Relaxed structures from a DFT study of O on N's site in Si2N2O (Cmc21)

They can include metastable forms and reference structures, such as a clean host or a free molecule. Learned potentials proposed many of the starting structures, and made any amorphous part.

A periodic cell (N63O33Si64, charge +1), relaxed in HSE06:
160
Lattice="-4.4433 -8.2584 -9.7141 4.4433 8.2584 -9.7141 13.33 2.7528 0" pbc="T T T"
N 6.396 2.08 -17.758
N 11.378 2.072 -17.756
N 1.936 -0.691 -17.746
O 8.886 1.137 -17.243
O 13.334 3.892 -17.224
Si 1.574 0.837 -17.008
Si 7.312 0.834 -17.001
Si 10.458 0.824 -17.004
Si 11.753 3.58 -17.001
O 2.44 -2.086 -15.344
N 1.988 0.651 -15.339
N 6.944 0.684 -15.327
N 10.844 0.677 -15.334
N 2.482 3.418 -15.332
N 6.399 3.436 -15.325
N 11.393 3.432 -15.324
O 0.01 -1.184 -14.833
O 8.899 -1.138 -14.809
O 4.455 1.604 -14.812
O 8.893 4.36 -14.805
Si 7.333 -0.816 -14.565
Si 10.469 -0.828 -14.571
Si 2.891 1.929 -14.568
Si 6.029 1.929 -14.568
Si 11.748 1.92 -14.576
Si 7.319 4.68 -14.567
Si 10.465 4.68 -14.57
Si 1.53 -0.778 -14.545
N 2.473 -3.412 -12.918
N 6.385 -3.438 -12.899
N 1.972 -0.683 -12.914
N 6.944 -0.678 -12.896
N 10.842 -0.678 -12.9
N 2.499 2.069 -12.903
N 6.398 2.074 -12.895
N 11.392 2.068 -12.903
N 6.938 4.825 -12.894
N 10.847 4.828 -12.899
N 15.28 7.574 -12.901
O -0.003 -4.357 -12.387
O 4.449 -1.613 -12.394
O 8.893 1.149 -12.383
O 4.444 3.895 -12.379
O 13.34 3.875 -12.398
O 8.886 6.649 -12.378
Si -1.578 -4.679 -12.143
Si 1.56 -4.678 -12.138
Si 2.885 -1.921 -12.129
Si 6.027 -1.924 -12.141
Si 1.581 0.835 -12.138
Si 7.321 0.831 -12.139
Si 10.463 0.827 -12.143
Si 2.871 3.582 -12.141
Si 6.017 3.581 -12.142
Si 11.76 3.579 -12.145
Si 7.314 6.334 -12.142
Si 10.46 6.335 -12.144
N -1.951 -4.826 -10.471
N 1.954 -4.82 -10.476
N 6.932 -4.828 -10.471
N 2.491 -2.073 -10.472
N 6.395 -2.073 -10.471
N 1.958 0.673 -10.475
N 6.94 0.68 -10.469
N 10.84 0.68 -10.472
N 2.486 3.427 -10.473
N 6.389 3.433 -10.464
N 11.383 3.436 -10.473
N 6.939 6.185 -10.461
N 10.831 6.189 -10.471
N 11.38 8.943 -10.474
N 15.276 8.934 -10.472
O 0.003 -6.648 -9.957
O 4.443 -3.892 -9.956
O 0 -1.143 -9.957
O 8.888 -1.146 -9.954
O 4.443 1.606 -9.948
O 8.886 4.361 -9.935
O 4.436 7.108 -9.948
O 13.323 7.111 -9.946
Si -1.569 -6.332 -9.719
Si 1.576 -6.33 -9.714
Si 2.872 -3.58 -9.707
Si 6.017 -3.581 -9.714
Si 1.57 -0.829 -9.708
Si 7.316 -0.829 -9.713
Si 10.46 -0.827 -9.715
Si 2.87 1.923 -9.712
Si 6.015 1.919 -9.717
Si 11.756 1.925 -9.715
Si 7.314 4.672 -9.719
Si 10.463 4.68 -9.716
Si 6.004 7.428 -9.724
Si 11.751 7.434 -9.717
Si 14.898 7.427 -9.715
Si 16.19 10.18 -9.716
N -1.942 -6.191 -8.044
N 2.49 -3.428 -8.041
N 6.396 -3.433 -8.042
N 1.947 -0.679 -8.04
N 6.935 -0.681 -8.042
N 10.838 -0.683 -8.043
N 2.486 2.071 -8.043
N 6.398 2.071 -8.043
N 11.375 2.075 -8.045
N 6.936 4.827 -8.026
N 10.826 4.833 -8.039
N 11.357 7.588 -8.048
N 15.281 7.577 -8.045
O 0 -4.362 -7.517
O 4.442 -1.608 -7.524
O 8.888 1.145 -7.522
O 4.441 3.898 -7.525
O 13.321 3.9 -7.511
O 8.875 6.661 -7.396
Si -1.571 -4.677 -7.287
Si 1.574 -4.674 -7.281
Si 2.87 -1.922 -7.281
Si 6.015 -1.925 -7.285
Si 1.566 0.827 -7.281
Si 7.318 0.822 -7.287
Si 10.462 0.825 -7.287
Si 2.862 3.577 -7.287
Si 6.004 3.565 -7.298
Si 11.747 3.579 -7.285
Si 7.314 6.336 -7.338
Si 10.478 6.337 -7.27
N 2.493 -2.072 -5.609
N 6.395 -2.072 -5.614
N 1.951 0.679 -5.611
N 6.937 0.687 -5.614
N 10.842 0.672 -5.616
N 2.497 3.433 -5.614
N 6.386 3.447 -5.619
N 11.348 3.425 -5.616
N 10.874 6.19 -5.61
O -0.003 -1.131 -5.099
O 8.884 -1.143 -5.097
O 4.442 1.617 -5.097
O 8.875 4.482 -5.135
Si 1.571 -0.828 -4.854
Si 7.313 -0.826 -4.857
Si 10.457 -0.832 -4.858
Si 2.865 1.925 -4.856
Si 6.01 1.917 -4.854
Si 11.753 1.921 -4.857
Si 10.481 4.695 -4.857
Si 7.316 4.621 -4.832
N 1.946 -0.682 -3.179
N 6.93 -0.673 -3.187
N 2.493 2.071 -3.183
N 6.406 2.087 -3.192
N 11.379 2.07 -3.185
O 8.888 1.147 -2.675
O 13.327 3.9 -2.663
Si 1.569 0.827 -2.427
Si 7.317 0.83 -2.43
Si 10.459 0.824 -2.43
Si 11.756 3.575 -2.427
N 1.949 0.677 -0.75

A periodic cell (N63O33Si64, charge -1), relaxed in HSE06:
160
Lattice="-4.4433 -8.2584 -9.7141 4.4433 8.2584 -9.7141 13.33 2.7528 0" pbc="T T T"
N 1.967 -0.674 -17.753
N 11.337 2.074 -17.757
N 6.387 2.04 -17.729
O 8.839 1.124 -17.181
O 13.332 3.875 -17.241
Si 1.58 0.827 -16.995
Si 10.417 0.832 -16.977
Si 11.746 3.588 -17.029
Si 7.269 0.765 -16.917
N 11.372 3.435 -15.353
N 2.5 -2.076 -15.322
N 6.857 0.592 -15.259
N 1.971 0.68 -15.324
N 10.785 0.687 -15.301
N 2.483 3.42 -15.324
N 6.426 3.425 -15.327
O 0.007 -1.143 -14.899
O 8.831 -1.302 -14.839
O 8.895 4.38 -14.791
O 4.462 1.657 -14.744
Si 1.57 -0.83 -14.581
Si 2.885 1.926 -14.557
Si 11.77 1.92 -14.596
Si 7.318 4.688 -14.57
Si 10.474 4.686 -14.588
Si 10.352 -0.83 -14.544
Si 6.055 1.916 -14.542
Si 7.277 -0.886 -14.268
O 8.003 -0.04 -12.988
N 6.284 -3.577 -12.916
N 2.464 -3.444 -12.907
N 1.909 -0.686 -12.898
N 10.77 -0.605 -12.866
N 2.511 2.067 -12.887
N 11.519 2.086 -12.912
N 6.467 2.16 -12.886
N 10.861 4.835 -12.916
N 6.917 4.878 -12.907
N 15.245 7.549 -12.896
O -0.03 -4.351 -12.369
Si 6.027 -1.933 -12.37
O 4.409 -1.62 -12.42
O 4.426 3.925 -12.376
O 8.896 6.656 -12.377
O 13.361 3.977 -12.342
Si 2.854 -1.935 -12.156
Si 1.546 -4.683 -12.138
Si -1.619 -4.626 -12.14
Si 1.588 0.831 -12.132
Si 10.524 0.948 -12.085
Si 7.631 1.191 -12.066
Si 2.859 3.577 -12.134
Si 6.003 3.64 -12.144
Si 11.796 3.605 -12.145
Si 10.471 6.333 -12.147
Si 7.318 6.369 -12.141
O 9.128 1.806 -11.933
N 6.446 -2.049 -10.619
N -1.958 -4.831 -10.466
N 1.955 -4.838 -10.466
N 6.93 -4.841 -10.488
N 2.488 -2.08 -10.478
N 1.994 0.682 -10.468
N 6.981 0.749 -10.517
N 10.971 0.652 -10.451
N 2.49 3.437 -10.46
N 11.395 3.432 -10.475
N 6.391 3.472 -10.476
N 6.936 6.21 -10.472
N 10.851 6.179 -10.479
N 11.37 8.928 -10.471
N 15.273 8.929 -10.472
O 4.46 -3.857 -9.971
O 8.91 -1.074 -9.974
O -0.002 -6.652 -9.947
O 0.042 -1.097 -9.928
O 4.457 1.628 -9.948
O 8.889 4.386 -9.945
O 4.432 7.113 -9.921
O 13.325 7.115 -9.942
Si 6.045 -3.531 -9.798
Si 7.317 -0.794 -9.815
Si -1.576 -6.332 -9.716
Si 1.576 -6.346 -9.692
Si 2.882 -3.583 -9.722
Si 1.614 -0.818 -9.708
Si 10.486 -0.816 -9.711
Si 2.885 1.938 -9.7
Si 6.031 1.949 -9.734
Si 11.799 1.937 -9.696
Si 7.318 4.704 -9.711
Si 10.47 4.674 -9.714
Si 6.007 7.442 -9.706
Si 11.749 7.426 -9.698
Si 14.895 7.432 -9.7
Si 16.18 10.181 -9.711
N 6.431 -3.407 -8.11
N 6.918 -0.658 -8.12
N 6.4 2.094 -8.059
N -1.948 -6.186 -8.041
N 2.499 -3.443 -8.046
N 1.987 -0.672 -8.038
N 10.839 -0.691 -8.033
N 2.493 2.088 -8.03
N 11.391 2.061 -8.036
N 6.924 4.838 -8.043
N 10.847 4.808 -8.046
N 11.365 7.554 -8.034
N 15.266 7.591 -8.03
O 0.009 -4.368 -7.502
O 4.456 -1.626 -7.542
O 8.888 1.136 -7.517
O 4.429 3.905 -7.53
O 13.338 3.876 -7.533
O 8.899 6.627 -7.522
Si -1.567 -4.683 -7.278
Si 1.587 -4.697 -7.279
Si 2.886 -1.934 -7.29
Si 6.039 -1.917 -7.336
Si 1.581 0.832 -7.283
Si 7.306 0.829 -7.321
Si 10.463 0.819 -7.285
Si 2.855 3.601 -7.262
Si 6.003 3.59 -7.294
Si 11.763 3.569 -7.283
Si 7.329 6.335 -7.279
Si 10.477 6.306 -7.241
N 6.408 -2.073 -5.654
N 2.508 -2.062 -5.618
N 1.943 0.696 -5.61
N 6.908 0.679 -5.645
N 10.847 0.655 -5.616
N 6.357 3.433 -5.62
N 11.375 3.384 -5.625
N 2.485 3.47 -5.589
N 10.835 6.131 -5.593
O 0.018 -1.163 -5.101
O 8.875 -1.134 -5.114
O 4.416 1.611 -5.076
O 8.851 4.293 -5.143
Si 1.584 -0.816 -4.86
Si 7.301 -0.82 -4.879
Si 10.449 -0.843 -4.86
Si 5.993 1.924 -4.867
Si 11.771 1.893 -4.862
Si 10.431 4.625 -4.889
Si 7.301 4.662 -4.863
Si 2.844 1.957 -4.848
N 6.929 -0.674 -3.204
N 1.964 -0.643 -3.189
N 11.41 2.005 -3.187
N 2.443 2.12 -3.183
N 6.376 2.069 -3.191
O 8.878 1.145 -2.665
O 13.3 3.889 -2.681
Si 11.727 3.535 -2.45
Si 7.302 0.828 -2.43
Si 10.449 0.805 -2.43
Si 1.546 0.855 -2.43
N 1.93 0.692 -0.757

A periodic cell (N63O33Si64, charge +1), relaxed in DD-r2SCAN (31.1% exact exchange):
160
Lattice="-4.4162 -8.2106 -9.6588 4.4162 8.2106 -9.6588 13.2486 2.7369 0" pbc="T T T"
N 6.351 2.066 -17.656
N 11.314 2.058 -17.654
N 1.919 -0.689 -17.644
O 8.831 1.132 -17.149
O 13.252 3.872 -17.129
Si 1.564 0.832 -16.912
Si 7.267 0.83 -16.904
Si 10.393 0.82 -16.908
Si 11.682 3.56 -16.905
O 2.426 -2.072 -15.256
N 1.971 0.647 -15.251
N 6.907 0.682 -15.238
N 10.772 0.676 -15.245
N 2.472 3.4 -15.243
N 6.354 3.418 -15.236
N 11.329 3.414 -15.236
O 0.009 -1.179 -14.752
O 8.845 -1.133 -14.729
O 4.428 1.592 -14.731
O 8.838 4.332 -14.725
Si 1.52 -0.776 -14.464
Si 7.29 -0.812 -14.483
Si 10.405 -0.823 -14.488
Si 2.873 1.916 -14.486
Si 5.991 1.917 -14.486
Si 11.678 1.908 -14.493
Si 7.275 4.652 -14.484
Si 10.4 4.652 -14.487
N 2.462 -3.394 -12.844
N 6.34 -3.421 -12.824
N 1.954 -0.682 -12.84
N 6.907 -0.677 -12.822
N 10.771 -0.676 -12.826
N 2.488 2.055 -12.828
N 6.353 2.059 -12.82
N 11.327 2.054 -12.829
N 6.901 4.795 -12.819
N 10.776 4.799 -12.825
N 15.18 7.527 -12.826
O -0.004 -4.33 -12.32
O 4.421 -1.602 -12.327
O 8.838 1.145 -12.316
O 4.416 3.874 -12.312
O 13.258 3.854 -12.331
O 8.831 6.612 -12.312
Si -1.568 -4.651 -12.074
Si 1.55 -4.65 -12.069
Si 2.868 -1.909 -12.06
Si 5.989 -1.912 -12.073
Si 1.571 0.831 -12.069
Si 7.277 0.826 -12.07
Si 10.399 0.823 -12.074
Si 2.854 3.561 -12.072
Si 5.979 3.561 -12.073
Si 11.689 3.559 -12.076
Si 7.27 6.298 -12.073
Si 10.394 6.3 -12.075
N -1.934 -4.797 -10.41
N 1.936 -4.79 -10.415
N 6.894 -4.799 -10.41
N 2.481 -2.06 -10.412
N 6.351 -2.059 -10.411
N 1.94 0.67 -10.414
N 6.902 0.678 -10.408
N 10.768 0.678 -10.411
N 2.476 3.409 -10.412
N 6.344 3.415 -10.403
N 11.318 3.418 -10.412
N 6.902 6.151 -10.4
N 10.759 6.155 -10.41
N 11.315 8.894 -10.413
N 15.177 8.884 -10.412
O 0.003 -6.612 -9.904
O 4.415 -3.872 -9.902
O -0.001 -1.139 -9.904
O 8.833 -1.141 -9.901
O 4.415 1.595 -9.895
O 8.831 4.333 -9.882
O 4.409 7.065 -9.895
O 13.241 7.067 -9.892
Si -1.559 -6.296 -9.664
Si 1.565 -6.294 -9.659
Si 2.855 -3.56 -9.652
Si 5.979 -3.561 -9.659
Si 1.559 -0.825 -9.653
Si 7.272 -0.825 -9.659
Si 10.395 -0.823 -9.66
Si 2.852 1.911 -9.657
Si 5.977 1.907 -9.662
Si 11.685 1.913 -9.66
Si 7.269 4.644 -9.664
Si 10.398 4.652 -9.661
Si 5.966 7.384 -9.669
Si 11.68 7.391 -9.662
Si 14.805 7.383 -9.66
Si 16.092 10.12 -9.661
N -1.926 -6.158 -7.997
N 2.479 -3.41 -7.994
N 6.352 -3.415 -7.995
N 1.929 -0.677 -7.993
N 6.898 -0.679 -7.995
N 10.766 -0.681 -7.997
N 2.475 2.057 -7.996
N 6.353 2.057 -7.996
N 11.31 2.06 -7.998
N 6.898 4.797 -7.978
N 10.754 4.803 -7.992
N 11.291 7.543 -8.001
N 15.182 7.531 -7.998
O 0 -4.334 -7.478
O 4.415 -1.597 -7.485
O 8.834 1.141 -7.483
O 4.413 3.877 -7.487
O 13.238 3.879 -7.471
O 8.819 6.625 -7.353
Si 5.966 3.545 -7.257
Si 7.268 6.3 -7.294
Si -1.562 -4.65 -7.246
Si 1.563 -4.646 -7.24
Si 2.852 -1.91 -7.239
Si 5.976 -1.913 -7.244
Si 1.555 0.823 -7.24
Si 7.274 0.818 -7.246
Si 10.397 0.82 -7.246
Si 2.845 3.557 -7.246
Si 11.675 3.56 -7.244
Si 10.413 6.302 -7.228
N 2.482 -2.058 -5.576
N 6.35 -2.058 -5.581
N 1.934 0.678 -5.578
N 6.9 0.685 -5.581
N 10.77 0.669 -5.583
N 2.488 3.415 -5.581
N 6.341 3.43 -5.586
N 11.281 3.407 -5.583
N 10.805 6.156 -5.577
O -0.004 -1.126 -5.074
O 8.829 -1.139 -5.072
O 4.415 1.606 -5.072
O 8.819 4.46 -5.111
Si 1.56 -0.823 -4.826
Si 7.268 -0.822 -4.83
Si 10.392 -0.829 -4.831
Si 2.849 1.913 -4.828
Si 5.972 1.906 -4.827
Si 11.681 1.909 -4.829
Si 7.27 4.597 -4.806
Si 10.414 4.668 -4.83
N 1.928 -0.68 -3.16
N 6.892 -0.671 -3.168
N 2.482 2.057 -3.163
N 6.361 2.073 -3.172
N 11.314 2.055 -3.166
O 8.833 1.142 -2.664
O 13.245 3.88 -2.652
Si 1.558 0.823 -2.413
Si 7.273 0.826 -2.416
Si 10.394 0.819 -2.417
Si 11.684 3.555 -2.414
N 1.931 0.675 -0.745

A periodic cell (N63O33Si64, charge -1), relaxed in DD-r2SCAN (31.1% exact exchange):
160
Lattice="-4.4162 -8.2106 -9.6588 4.4162 8.2106 -9.6588 13.2486 2.7369 0" pbc="T T T"
N 1.952 -0.671 -17.65
N 11.272 2.062 -17.654
N 6.342 2.028 -17.625
O 8.785 1.122 -17.086
O 13.252 3.855 -17.145
Si 1.571 0.825 -16.897
Si 10.352 0.83 -16.88
Si 11.676 3.57 -16.932
Si 7.226 0.762 -16.82
N 11.309 3.419 -15.264
N 2.491 -2.06 -15.232
N 6.82 0.592 -15.171
N 1.955 0.68 -15.234
N 10.713 0.688 -15.212
N 2.473 3.404 -15.235
N 6.382 3.409 -15.237
O 8.777 -1.296 -14.752
O 0.008 -1.137 -14.818
O 4.435 1.648 -14.663
O 8.841 4.354 -14.709
Si 1.56 -0.825 -14.497
Si 10.289 -0.823 -14.46
Si 2.868 1.916 -14.473
Si 6.018 1.906 -14.458
Si 11.7 1.91 -14.513
Si 7.275 4.663 -14.486
Si 10.409 4.66 -14.504
Si 7.235 -0.878 -14.183
O 7.961 -0.03 -12.918
N 6.239 -3.556 -12.84
N 2.454 -3.425 -12.831
N 1.892 -0.683 -12.822
N 10.701 -0.6 -12.791
N 2.501 2.054 -12.811
N 6.426 2.148 -12.811
N 11.456 2.074 -12.837
N 10.79 4.807 -12.841
N 6.881 4.85 -12.831
N 15.147 7.505 -12.82
O 4.381 -1.608 -12.35
O -0.029 -4.322 -12.3
Si 5.987 -1.92 -12.296
O 4.4 3.906 -12.309
O 13.28 3.959 -12.272
O 8.843 6.622 -12.31
Si 1.537 -4.654 -12.068
Si -1.608 -4.596 -12.07
Si 2.836 -1.922 -12.085
Si 1.578 0.828 -12.061
Si 2.843 3.559 -12.064
Si 5.966 3.622 -12.075
Si 11.725 3.587 -12.075
Si 7.274 6.336 -12.072
Si 10.407 6.299 -12.078
Si 10.463 0.946 -12.015
Si 7.589 1.189 -11.997
O 9.076 1.802 -11.866
N 6.404 -2.033 -10.556
N 6.945 0.749 -10.456
N -1.94 -4.799 -10.404
N 1.939 -4.807 -10.404
N 6.893 -4.809 -10.426
N 2.478 -2.065 -10.416
N 1.978 0.681 -10.405
N 10.9 0.653 -10.389
N 2.481 3.421 -10.398
N 11.33 3.416 -10.413
N 6.347 3.456 -10.415
N 10.78 6.147 -10.417
N 6.899 6.178 -10.41
N 11.307 8.88 -10.409
N 15.175 8.881 -10.41
O -0.001 -6.615 -9.893
O 4.433 -3.834 -9.917
O 0.043 -1.09 -9.873
O 8.857 -1.067 -9.921
O 4.431 1.618 -9.893
O 8.834 4.36 -9.891
O 4.406 7.071 -9.866
O 13.244 7.072 -9.888
Si 7.275 -0.787 -9.76
Si -1.565 -6.294 -9.66
Si 2.865 -3.561 -9.666
Si 6.009 -3.51 -9.742
Si 1.605 -0.812 -9.651
Si 10.423 -0.81 -9.655
Si 5.994 1.939 -9.679
Si 10.405 4.647 -9.657
Si 7.275 4.678 -9.655
Si 16.082 10.123 -9.655
Si 1.566 -6.31 -9.636
Si 2.87 1.928 -9.644
Si 11.729 1.928 -9.639
Si 5.97 7.4 -9.65
Si 11.679 7.384 -9.642
Si 14.804 7.39 -9.645
N 6.388 -3.387 -8.062
N 6.882 -0.654 -8.072
N -1.93 -6.151 -7.993
N 2.49 -3.424 -7.998
N 1.971 -0.667 -7.989
N 10.769 -0.687 -7.984
N 11.327 2.049 -7.987
N 2.484 2.076 -7.982
N 6.357 2.082 -8.012
N 6.887 4.81 -7.995
N 10.776 4.78 -7.997
N 11.302 7.51 -7.986
N 15.168 7.547 -7.982
O 0.01 -4.338 -7.462
O 4.43 -1.612 -7.503
O 8.835 1.134 -7.477
O 4.402 3.887 -7.49
O 13.257 3.858 -7.493
O 8.846 6.593 -7.481
Si 6.002 -1.903 -7.294
Si 7.263 0.828 -7.279
Si 5.966 3.572 -7.252
Si -1.556 -4.654 -7.236
Si 1.577 -4.668 -7.236
Si 2.87 -1.92 -7.248
Si 1.571 0.83 -7.241
Si 10.4 0.817 -7.243
Si 2.839 3.584 -7.22
Si 11.693 3.552 -7.24
Si 7.286 6.301 -7.237
Si 10.414 6.273 -7.198
N 6.364 -2.057 -5.62
N 2.499 -2.046 -5.584
N 1.926 0.697 -5.575
N 6.87 0.679 -5.611
N 10.776 0.655 -5.582
N 6.312 3.417 -5.586
N 11.312 3.368 -5.59
N 2.475 3.455 -5.555
N 10.764 6.098 -5.559
O 0.019 -1.158 -5.074
O 8.821 -1.127 -5.088
O 8.797 4.266 -5.118
O 4.388 1.601 -5.049
Si 7.258 -0.814 -4.851
Si 10.366 4.598 -4.861
Si 1.575 -0.81 -4.832
Si 10.385 -0.837 -4.831
Si 2.827 1.948 -4.82
Si 5.956 1.914 -4.839
Si 11.7 1.883 -4.834
Si 7.257 4.636 -4.835
N 6.893 -0.67 -3.184
N 1.946 -0.639 -3.169
N 11.346 1.994 -3.167
N 2.433 2.108 -3.163
N 6.332 2.057 -3.171
O 8.825 1.143 -2.653
O 13.218 3.872 -2.669
Si 7.259 0.826 -2.416
Si 10.385 0.803 -2.415
Si 1.535 0.853 -2.416
Si 11.656 3.518 -2.436
N 1.913 0.692 -0.751

A periodic cell (N63O33Si64, charge +1), relaxed in r2SCAN:
160
Lattice="-4.4423 -8.2515 -9.7119 4.4423 8.2515 -9.7119 13.327 2.7505 0" pbc="T T T"
N 1.922 -0.694 -17.738
N 6.381 2.074 -17.749
N 11.389 2.067 -17.748
O 8.884 1.156 -17.252
O 13.33 3.909 -17.232
Si 1.571 0.839 -17.004
Si 7.313 0.836 -16.996
Si 10.453 0.826 -17
Si 11.753 3.579 -16.997
O 2.448 -2.082 -15.336
N 1.975 0.654 -15.331
N 6.956 0.688 -15.319
N 10.828 0.681 -15.325
N 2.494 3.419 -15.323
N 6.384 3.437 -15.317
N 11.403 3.433 -15.317
O 0.008 -1.201 -14.841
O 8.897 -1.157 -14.819
O 4.454 1.582 -14.821
O 8.89 4.336 -14.815
Si 7.335 -0.817 -14.561
Si 10.464 -0.829 -14.567
Si 2.893 1.925 -14.564
Si 6.025 1.925 -14.564
Si 11.747 1.917 -14.571
Si 7.32 4.673 -14.563
Si 10.459 4.673 -14.566
Si 1.525 -0.78 -14.54
N 2.485 -3.414 -12.91
N 6.371 -3.439 -12.891
N 1.958 -0.687 -12.906
N 6.956 -0.682 -12.889
N 10.826 -0.682 -12.893
N 2.511 2.063 -12.895
N 6.383 2.068 -12.888
N 11.401 2.062 -12.896
N 6.949 4.817 -12.886
N 10.831 4.82 -12.892
N 15.262 7.563 -12.893
O -0.004 -4.333 -12.397
O 4.447 -1.592 -12.405
O 8.89 1.169 -12.392
O 4.442 3.912 -12.389
O 13.336 3.892 -12.407
O 8.883 6.664 -12.389
Si -1.575 -4.673 -12.139
Si 1.556 -4.672 -12.134
Si 2.887 -1.917 -12.126
Si 6.023 -1.92 -12.138
Si 1.578 0.837 -12.134
Si 7.322 0.832 -12.136
Si 10.458 0.828 -12.139
Si 2.873 3.582 -12.137
Si 6.012 3.58 -12.138
Si 11.76 3.579 -12.141
Si 7.315 6.331 -12.138
Si 10.454 6.333 -12.14
N -1.938 -4.819 -10.464
N 1.94 -4.812 -10.468
N 6.943 -4.82 -10.464
N 2.503 -2.068 -10.466
N 6.38 -2.067 -10.465
N 1.943 0.676 -10.468
N 6.951 0.683 -10.462
N 10.824 0.683 -10.465
N 2.499 3.428 -10.466
N 6.374 3.434 -10.457
N 11.393 3.437 -10.466
N 6.95 6.184 -10.454
N 10.815 6.187 -10.463
N 11.39 8.939 -10.467
N 15.258 8.93 -10.465
O 0.003 -6.663 -9.967
O 4.441 -3.91 -9.966
O -0.001 -1.162 -9.967
O 8.885 -1.165 -9.964
O 4.441 1.585 -9.959
O 4.435 7.082 -9.959
O 13.32 7.084 -9.956
O 8.883 4.336 -9.946
Si -1.567 -6.33 -9.716
Si 1.572 -6.327 -9.711
Si 2.874 -3.58 -9.704
Si 6.012 -3.58 -9.711
Si 1.566 -0.831 -9.705
Si 7.317 -0.831 -9.71
Si 10.454 -0.829 -9.712
Si 2.872 1.919 -9.709
Si 6.011 1.915 -9.713
Si 11.756 1.921 -9.712
Si 7.314 4.665 -9.716
Si 10.457 4.674 -9.713
Si 5.999 7.419 -9.722
Si 11.751 7.425 -9.714
Si 14.891 7.418 -9.712
Si 16.189 10.169 -9.713
N -1.929 -6.19 -8.037
N 2.502 -3.429 -8.035
N 6.381 -3.434 -8.036
N 1.933 -0.682 -8.034
N 6.946 -0.684 -8.036
N 10.822 -0.687 -8.037
N 2.498 2.065 -8.036
N 6.383 2.065 -8.037
N 11.385 2.068 -8.038
N 6.947 4.819 -8.02
N 10.81 4.825 -8.032
N 11.367 7.578 -8.041
N 15.265 7.566 -8.039
O 0 -4.338 -7.528
O 4.441 -1.587 -7.535
O 8.886 1.164 -7.532
O 4.439 3.915 -7.537
O 13.317 3.916 -7.522
O 8.872 6.677 -7.403
Si -1.569 -4.671 -7.284
Si 1.571 -4.667 -7.279
Si 2.871 -1.918 -7.278
Si 6.01 -1.921 -7.283
Si 1.562 0.829 -7.279
Si 7.319 0.824 -7.285
Si 10.456 0.826 -7.284
Si 2.864 3.577 -7.285
Si 6 3.565 -7.295
Si 11.746 3.579 -7.283
Si 7.314 6.333 -7.336
Si 10.474 6.334 -7.267
N 2.505 -2.066 -5.603
N 6.38 -2.066 -5.609
N 1.937 0.683 -5.605
N 6.948 0.69 -5.609
N 10.826 0.675 -5.61
N 2.51 3.434 -5.608
N 6.371 3.447 -5.613
N 11.357 3.425 -5.611
N 10.861 6.188 -5.604
O -0.004 -1.151 -5.11
O 8.882 -1.163 -5.108
O 4.441 1.595 -5.109
O 8.872 4.463 -5.148
Si 1.567 -0.829 -4.852
Si 7.313 -0.828 -4.855
Si 10.452 -0.834 -4.856
Si 2.867 1.92 -4.854
Si 6.005 1.912 -4.852
Si 11.752 1.916 -4.855
Si 10.476 4.689 -4.855
Si 7.315 4.614 -4.83
N 1.932 -0.685 -3.174
N 6.942 -0.677 -3.182
N 2.505 2.065 -3.178
N 6.39 2.081 -3.186
N 11.389 2.063 -3.18
O 8.885 1.166 -2.687
O 13.323 3.917 -2.675
Si 1.566 0.829 -2.426
Si 7.318 0.832 -2.428
Si 10.453 0.825 -2.429
Si 11.755 3.574 -2.426
N 1.935 0.68 -0.746
